Relaxed crystal structures

TaPd6Al (P4/mmm), relaxed in r2SCAN:
{"group": "P4/mmm", "cell": {"a": 3.905, "c": 7.789}, "sites": [["Ta", "1a", 0, 0, 0], ["Pd", "1c", 0.5, 0.5, 0], ["Pd", "1d", 0.5, 0.5, 0.5], ["Pd", "4i", 0, 0.5, 0.2479], ["Al", "1b", 0, 0, 0.5]]}

Ta6Pd16Si7 (Fm-3m), relaxed in r2SCAN:
{"group": "Fm-3m", "cell": {"a": 11.962}, "sites": [["Ta", "24e", 0.1993, 0, 0], ["Pd", "32f", 0.1623, 0.1623, 0.1623], ["Pd", "32f", 0.3848, 0.3848, 0.3848], ["Si", "4b", 0.5, 0.5, 0.5], ["Si", "24d", 0, 0.25, 0.25]]}

Ta2Pd3 (Pmmm), relaxed in r2SCAN:
{"group": "Pmmm", "cell": {"a": 3.005, "b": 3.667, "c": 28.854}, "sites": [["Ta", "1a", 0, 0, 0], ["Ta", "2t", 0.5, 0.5, 0.0577], ["Pd", "2q", 0, 0, 0.1058], ["Pd", "2t", 0.5, 0.5, 0.1578], ["Ta", "2q", 0, 0, 0.2056], ["Pd", "2t", 0.5, 0.5, 0.2542], ["Pd", "2q", 0, 0, 0.3047], ["Ta", "2t", 0.5, 0.5, 0.3529], ["Pd", "2q", 0, 0, 0.4012], ["Pd", "2t", 0.5, 0.5, 0.4518], ["Ta", "1c", 0, 0, 0.5]]}

Hf3TaPd5 (P4/nmm), relaxed in r2SCAN:
{"group": "P4/nmm", "origin": 2, "cell": {"a": 3.418, "c": 26.624}, "sites": [["Ta", "2c", 0.25, 0.25, 0.0249], ["Hf", "2c", 0.75, 0.75, 0.0941], ["Pd", "2c", 0.25, 0.25, 0.1427], ["Pd", "2c", 0.75, 0.75, 0.2025], ["Hf", "2c", 0.25, 0.25, 0.2559], ["Pd", "2c", 0.75, 0.75, 0.3081], ["Pd", "2c", 0.25, 0.25, 0.3657], ["Hf", "2c", 0.75, 0.75, 0.4185], ["Pd", "2c", 0.25, 0.25, 0.4711]]}

Ta3Nb7Pd16 (Pmmm), relaxed in r2SCAN:
{"group": "Pmmm", "cell": {"a": 2.897, "b": 3.82, "c": 37.213}, "sites": [["Ta", "1a", 0, 0, 0], ["Ta", "2t", 0.5, 0.5, 0.0446], ["Pd", "2q", 0, 0, 0.0814], ["Pd", "2t", 0.5, 0.5, 0.121], ["Nb", "2q", 0, 0, 0.1587], ["Pd", "2t", 0.5, 0.5, 0.1963], ["Pd", "2q", 0, 0, 0.2348], ["Nb", "2t", 0.5, 0.5, 0.2725], ["Pd", "2q", 0, 0, 0.3101], ["Pd", "2t", 0.5, 0.5, 0.3486], ["Nb", "2q", 0, 0, 0.3862], ["Pd", "2t", 0.5, 0.5, 0.4239], ["Pd", "2q", 0, 0, 0.4623], ["Nb", "1h", 0.5, 0.5, 0.5]]}

Ti9Ta3Pd16 (P4/mmm), relaxed in r2SCAN:
{"group": "P4/mmm", "cell": {"a": 3.25, "c": 41.522}, "sites": [["Ti", "1a", 0, 0, 0], ["Ti", "2h", 0.5, 0.5, 0.0415], ["Pd", "2g", 0, 0, 0.0716], ["Pd", "2h", 0.5, 0.5, 0.1117], ["Ti", "2g", 0, 0, 0.1452], ["Pd", "2h", 0.5, 0.5, 0.1776], ["Pd", "2g", 0, 0, 0.2162], ["Ti", "2h", 0.5, 0.5, 0.249], ["Pd", "2g", 0, 0, 0.2818], ["Pd", "2h", 0.5, 0.5, 0.3205], ["Ti", "2g", 0, 0, 0.353], ["Pd", "2h", 0.5, 0.5, 0.3863], ["Pd", "2g", 0, 0, 0.4251], ["Ta", "2h", 0.5, 0.5, 0.459], ["Ta", "1b", 0, 0, 0.5]]}

Ti7Ta2Pd11 (P4mm), no spin, relaxed in r2SCAN:
{"group": "P4mm", "cell": {"a": 6.53, "c": 29.549}, "sites": [["Ti", "4d", 0.2178, 0.2178, 0], ["Ti", "1a", 0, 0, 0.0669], ["Ti", "1b", 0.5, 0.5, 0.0522], ["Ti", "2c", 0.5, 0, 0.0558], ["Pd", "4d", 0.2608, 0.2608, 0.099], ["Pd", "1a", 0, 0, 0.1556], ["Pd", "1b", 0.5, 0.5, 0.1574], ["Pd", "2c", 0.5, 0, 0.1552], ["Ti", "4d", 0.2504, 0.2504, 0.2021], ["Pd", "1a", 0, 0, 0.2483], ["Pd", "1b", 0.5, 0.5, 0.2491], ["Pd", "2c", 0.5, 0, 0.2481], ["Pd", "4d", 0.2496, 0.2496, 0.3023], ["Ti", "1a", 0, 0, 0.3432], ["Ti", "1b", 0.5, 0.5, 0.3431], ["Ti", "2c", 0.5, 0, 0.343], ["Pd", "4d", 0.2501, 0.2501, 0.3965], ["Ti", "1a", 0, 0, 0.4492], ["Ti", "1b", 0.5, 0.5, 0.4492], ["Ti", "2c", 0.5, 0, 0.4492], ["Pd", "4d", 0.25, 0.25, 0.491], ["Pd", "1a", 0, 0, 0.5455], ["Pd", "1b", 0.5, 0.5, 0.5454], ["Pd", "2c", 0.5, 0, 0.5455], ["Ta", "4d", 0.2501, 0.2501, 0.5921], ["Ta", "1a", 0, 0, 0.6519], ["Ta", "1b", 0.5, 0.5, 0.6521], ["Ta", "2c", 0.5, 0, 0.652], ["Pd", "4d", 0.2496, 0.2496, 0.6981], ["Pd", "1a", 0, 0, 0.7517], ["Pd", "1b", 0.5, 0.5, 0.751], ["Pd", "2c", 0.5, 0, 0.7519], ["Ti", "4d", 0.2504, 0.2504, 0.7979], ["Pd", "1a", 0, 0, 0.8444], ["Pd", "1b", 0.5, 0.5, 0.8426], ["Pd", "2c", 0.5, 0, 0.8447], ["Pd", "4d", 0.2608, 0.2608, 0.901], ["Ti", "1a", 0, 0, 0.9331], ["Ti", "1b", 0.5, 0.5, 0.9477], ["Ti", "2c", 0.5, 0, 0.9443]]}

Ti7Ta2Pd11 (P4mm), no spin, relaxed in r2SCAN:
{"group": "P4mm", "cell": {"a": 3.281, "c": 29.124}, "sites": [["Ti", "1a", 0, 0, 0.0655], ["Ti", "1a", 0, 0, 0.3524], ["Ti", "1a", 0, 0, 0.4601], ["Ti", "1a", 0, 0, 0.7486], ["Ti", "1b", 0.5, 0.5, 0.0055], ["Ti", "1b", 0.5, 0.5, 0.2102], ["Ti", "1b", 0.5, 0.5, 0.603], ["Ta", "1a", 0, 0, 0.9557], ["Ta", "1b", 0.5, 0.5, 0.8975], ["Pd", "1a", 0, 0, 0.1632], ["Pd", "1a", 0, 0, 0.257], ["Pd", "1a", 0, 0, 0.5552], ["Pd", "1a", 0, 0, 0.6487], ["Pd", "1a", 0, 0, 0.8504], ["Pd", "1b", 0.5, 0.5, 0.1067], ["Pd", "1b", 0.5, 0.5, 0.3111], ["Pd", "1b", 0.5, 0.5, 0.4062], ["Pd", "1b", 0.5, 0.5, 0.5011], ["Pd", "1b", 0.5, 0.5, 0.7027], ["Pd", "1b", 0.5, 0.5, 0.7963]]}

Ti5TaPd8 (P4mm), no spin, relaxed in r2SCAN:
{"group": "P4mm", "cell": {"a": 6.495, "c": 20.754}, "sites": [["Ti", "4d", 0.2278, 0.2278, 0], ["Ti", "1a", 0, 0, 0.0928], ["Ti", "1b", 0.5, 0.5, 0.0818], ["Ti", "2c", 0.5, 0, 0.0835], ["Pd", "4d", 0.2567, 0.2567, 0.1438], ["Pd", "1a", 0, 0, 0.224], ["Pd", "1b", 0.5, 0.5, 0.2259], ["Pd", "2c", 0.5, 0, 0.2241], ["Ti", "4d", 0.2501, 0.2501, 0.2916], ["Pd", "1a", 0, 0, 0.3563], ["Pd", "1b", 0.5, 0.5, 0.3568], ["Pd", "2c", 0.5, 0, 0.3562], ["Pd", "4d", 0.25, 0.25, 0.4337], ["Ti", "1a", 0, 0, 0.499], ["Ti", "1b", 0.5, 0.5, 0.4997], ["Ti", "2c", 0.5, 0, 0.4994], ["Pd", "4d", 0.2489, 0.2489, 0.5652], ["Pd", "1a", 0, 0, 0.6435], ["Pd", "1b", 0.5, 0.5, 0.6413], ["Pd", "2c", 0.5, 0, 0.6429], ["Ti", "4d", 0.2499, 0.2499, 0.7072], ["Pd", "1a", 0, 0, 0.7759], ["Pd", "1b", 0.5, 0.5, 0.7715], ["Pd", "2c", 0.5, 0, 0.7751], ["Pd", "4d", 0.2596, 0.2596, 0.853], ["Ta", "1a", 0, 0, 0.9093], ["Ta", "1b", 0.5, 0.5, 0.9277], ["Ta", "2c", 0.5, 0, 0.92]]}

Ti7Ta5Pd16 (P4/mmm), relaxed in r2SCAN:
{"group": "P4/mmm", "cell": {"a": 3.253, "c": 41.583}, "sites": [["Ti", "1a", 0, 0, 0], ["Ta", "2h", 0.5, 0.5, 0.041], ["Pd", "2g", 0, 0, 0.0742], ["Pd", "2h", 0.5, 0.5, 0.1129], ["Ti", "2g", 0, 0, 0.1462], ["Pd", "2h", 0.5, 0.5, 0.1785], ["Pd", "2g", 0, 0, 0.217], ["Ti", "2h", 0.5, 0.5, 0.2498], ["Pd", "2g", 0, 0, 0.2826], ["Pd", "2h", 0.5, 0.5, 0.3211], ["Ti", "2g", 0, 0, 0.3535], ["Pd", "2h", 0.5, 0.5, 0.3868], ["Pd", "2g", 0, 0, 0.4254], ["Ta", "2h", 0.5, 0.5, 0.4592], ["Ta", "1b", 0, 0, 0.5]]}

Ti7Ta5Pd16 (Pmmm), relaxed in r2SCAN:
{"group": "Pmmm", "cell": {"a": 3.207, "b": 3.31, "c": 41.387}, "sites": [["Ta", "1a", 0, 0, 0], ["Ta", "2t", 0.5, 0.5, 0.0402], ["Ta", "2q", 0, 0, 0.0816], ["Pd", "2t", 0.5, 0.5, 0.1153], ["Pd", "2q", 0, 0, 0.1541], ["Ti", "2t", 0.5, 0.5, 0.1875], ["Pd", "2q", 0, 0, 0.22], ["Pd", "2t", 0.5, 0.5, 0.2585], ["Ti", "2q", 0, 0, 0.2915], ["Pd", "2t", 0.5, 0.5, 0.3243], ["Pd", "2q", 0, 0, 0.3628], ["Ti", "2t", 0.5, 0.5, 0.3957], ["Pd", "2q", 0, 0, 0.4286], ["Pd", "2t", 0.5, 0.5, 0.4671], ["Ti", "1c", 0, 0, 0.5]]}

Ti7Ta5Pd16 (P4mm), relaxed in r2SCAN:
{"group": "P4mm", "cell": {"a": 3.269, "c": 41.187}, "sites": [["Ta", "1a", 0, 0, 0], ["Ta", "1b", 0.5, 0.5, 0.0383], ["Pd", "1a", 0, 0, 0.0776], ["Ti", "1b", 0.5, 0.5, 0.1163], ["Pd", "1a", 0, 0, 0.1455], ["Pd", "1b", 0.5, 0.5, 0.1842], ["Ti", "1a", 0, 0, 0.2178], ["Pd", "1b", 0.5, 0.5, 0.2504], ["Pd", "1a", 0, 0, 0.2889], ["Ti", "1b", 0.5, 0.5, 0.3213], ["Pd", "1a", 0, 0, 0.355], ["Pd", "1b", 0.5, 0.5, 0.3934], ["Ta", "1a", 0, 0, 0.4263], ["Ta", "1b", 0.5, 0.5, 0.4692], ["Pd", "1a", 0, 0, 0.5021], ["Pd", "1b", 0.5, 0.5, 0.5405], ["Ti", "1a", 0, 0, 0.5743], ["Pd", "1b", 0.5, 0.5, 0.6066], ["Pd", "1a", 0, 0, 0.6451], ["Ti", "1b", 0.5, 0.5, 0.6782], ["Pd", "1a", 0, 0, 0.7111], ["Pd", "1b", 0.5, 0.5, 0.7497], ["Ti", "1a", 0, 0, 0.7821], ["Pd", "1b", 0.5, 0.5, 0.8158], ["Pd", "1a", 0, 0, 0.8545], ["Ti", "1b", 0.5, 0.5, 0.8837], ["Pd", "1a", 0, 0, 0.9224], ["Ta", "1b", 0.5, 0.5, 0.9617]]}
